Relaxed crystal structures

Sr7Nb6O21 (R-3), relaxed in r2SCAN+rVV10:
{"group": "R-3", "cell": {"a": 5.664, "c": 48.293}, "sites": [["Sr", "3a", 0, 0, 0], ["Sr", "6c", 0, 0, 0.1522], ["Sr", "6c", 0, 0, 0.2326], ["Sr", "6c", 0, 0, 0.3837], ["Nb", "6c", 0, 0, 0.073], ["Nb", "6c", 0, 0, 0.3094], ["Nb", "6c", 0, 0, 0.4573], ["O", "9e", 0.5, 0, 0], ["O", "18f", 0.0052, 0.4624, 0.2396], ["O", "18f", -0.0005, 0.4391, 0.1407], ["O", "18f", 0.0055, 0.5248, 0.6195]]}

SrPtSi2 (Cmcm), relaxed in r2SCAN+rVV10:
{"group": "Cmcm", "cell": {"a": 4.427, "b": 17.231, "c": 4.156}, "sites": [["Sr", "4c", 0, 0.1057, 0.25], ["Pt", "4c", 0, 0.3198, 0.25], ["Si", "4c", 0, 0.4609, 0.25], ["Si", "4c", 0, 0.7519, 0.25]]}

Sr2Rh2Ga (C2/c), relaxed in r2SCAN+rVV10:
{"group": "C2/c", "cell": {"a": 10.19, "b": 5.94, "c": 7.636, "beta": 102.22}, "sites": [["Sr", "8f", 0.1472, 0.1345, 0.1428], ["Rh", "8f", 0.1331, 0.3619, 0.51], ["Ga", "4e", 0, 0.5852, 0.25]]}

SrLaPt (Pnma), relaxed in r2SCAN+rVV10:
{"group": "Pnma", "cell": {"a": 7.858, "b": 5.049, "c": 8.986}, "sites": [["Sr", "4c", 0.0181, 0.25, 0.1696], ["La", "4c", 0.1438, 0.25, 0.5827], ["Pt", "4c", 0.2784, 0.25, 0.9051]]}
